Relaxed structures: GaSb/In0.75Ga0.25As0.4375Sb0.5625 on In0.75Ga0.25As0.4375Sb0.5625(001)

Each layer is strained to the substrate's lattice, and an alloy is one quasirandom cell.

Bulk GaSb, strained in its (001) plane (GaSb), relaxed in r2SCAN+rVV10:
{"group": "I-4m2", "cell": {"a": 4.404, "c": 6.009}, "sites": [["Ga", "2a", 0, 0, 0], ["Sb", "2d", 0, 0.5, 0.75]]}

Bulk In0.75Ga0.25As0.4375Sb0.5625, strained in its (001) plane (7 As, 4 Ga, 12 In and 9 Sb atoms), relaxed in r2SCAN+rVV10:
32
Lattice="8.8077 0 0 0 8.8077 0 0 0 12.4367" pbc="T T T"
In 0.067 4.451 0.702
In 8.8 8.746 0.805
In 4.292 4.477 0.889
In 4.417 8.715 0.991
As 2.123 4.538 2.369
Sb 6.641 4.496 2.392
As 2.138 8.676 2.39
As 6.676 8.668 2.411
In 2.151 2.215 3.724
In 6.639 2.085 3.829
Ga 2.08 6.597 3.805
Ga 6.734 6.679 3.904
Sb 4.38 6.644 5.227
As 0.031 6.565 5.3
Sb 4.373 2.163 5.414
Sb 0.016 2.281 5.502
Ga 8.805 4.575 6.831
In 0.079 8.678 6.935
In 4.438 4.466 6.968
In 4.311 8.743 7.081
Sb 2.075 4.435 8.457
Sb 6.761 4.526 8.544
Sb 6.655 8.709 8.633
As 2.141 8.788 8.555
In 2.08 2.124 10.09
In 2.1 6.688 10.104
In 6.729 2.23 10.202
Ga 6.743 6.598 10.191
Sb 4.483 6.621 11.585
As 8.751 6.633 11.629
As 0.04 2.168 11.772
Sb 4.368 2.174 11.753

A superlattice of the two layers (11 As, 30 Ga, 18 In and 37 Sb atoms), relaxed in r2SCAN:
96
Lattice="8.8077 0 0 0 8.8077 0 0 0 36.6849" pbc="T T T"
Ga 4.4 4.456 0.744
Ga 0.003 4.554 0.692
Ga 0.025 8.677 0.732
Ga 4.372 8.766 0.782
Sb 2.19 4.454 2.233
Sb 6.616 4.452 2.224
Sb 6.613 8.768 2.229
Sb 2.187 8.764 2.283
Ga 2.179 2.216 3.71
Ga 6.626 2.206 3.691
Ga 2.204 6.597 3.799
Ga 6.6 6.609 3.776
Sb 4.406 2.208 5.2
Sb 8.802 2.206 5.237
Sb 4.407 6.604 5.281
Sb 8.801 6.603 5.273
Ga 4.404 0.018 6.745
Ga 4.406 4.388 6.749
Ga 8.805 0.007 6.753
Ga 8.802 4.397 6.756
Sb 2.201 0.006 8.253
Sb 6.604 0.006 8.255
Sb 2.201 4.398 8.251
Sb 6.604 4.397 8.254
Ga 2.199 2.203 9.757
Ga 6.606 2.205 9.754
Ga 2.201 6.604 9.758
Ga 6.604 6.602 9.755
Sb 4.406 2.205 11.247
Sb 8.803 2.205 11.255
Sb 4.406 6.598 11.263
Sb 8.803 6.6 11.272
Ga 4.413 0.008 12.744
Ga 8.795 0.012 12.76
Ga 4.403 4.39 12.767
Ga 8.807 4.388 12.781
Sb 2.208 0.017 14.226
Sb 6.596 0.015 14.273
Sb 2.21 4.379 14.279
Sb 6.596 4.38 14.284
Ga 2.208 6.629 15.706
Ga 6.601 6.605 15.748
Ga 2.22 2.169 15.8
Ga 6.586 2.193 15.833
Sb 0.019 6.619 17.19
Sb 4.384 6.63 17.211
Sb 0.016 2.168 17.292
Sb 4.385 2.165 17.364
In 0.083 4.439 18.912
In 4.299 4.471 18.957
In 0.014 8.748 18.998
In 4.394 8.719 19.075
As 2.172 4.521 20.523
Sb 6.615 4.502 20.529
As 6.648 8.656 20.532
As 2.164 8.688 20.559
In 2.18 2.217 21.905
In 6.618 2.077 21.957
Ga 2.104 6.591 21.956
Ga 6.718 6.68 22.048
As 0.031 6.565 23.435
Sb 4.385 6.645 23.399
Sb 4.39 2.159 23.596
Sb 0.003 2.281 23.631
Ga 8.8 4.573 24.974
In 4.444 4.468 25.137
In 0.071 8.681 25.08
In 4.31 8.737 25.258
Sb 2.068 4.432 26.607
Sb 6.771 4.527 26.707
As 2.128 8.79 26.714
Sb 6.659 8.709 26.802
In 2.08 2.128 28.253
In 2.091 6.684 28.259
In 6.736 2.233 28.371
Ga 6.751 6.595 28.358
Sb 4.48 6.61 29.738
As 8.755 6.633 29.803
As 0.045 2.171 29.945
Sb 4.369 2.188 29.918
In 0.072 4.454 31.318
In 8.797 8.748 31.419
In 4.284 4.486 31.508
In 4.417 8.713 31.567
As 2.119 4.549 33.004
Sb 6.645 4.507 33.003
As 2.154 8.673 32.982
As 6.656 8.673 33.014
In 2.166 2.2 34.319
In 6.629 2.093 34.429
Ga 2.081 6.625 34.44
Ga 6.731 6.688 34.517
As 0.018 6.639 35.926
Sb 4.39 6.63 35.884
Sb 4.37 2.191 36.038
Sb 0.026 2.189 36.09
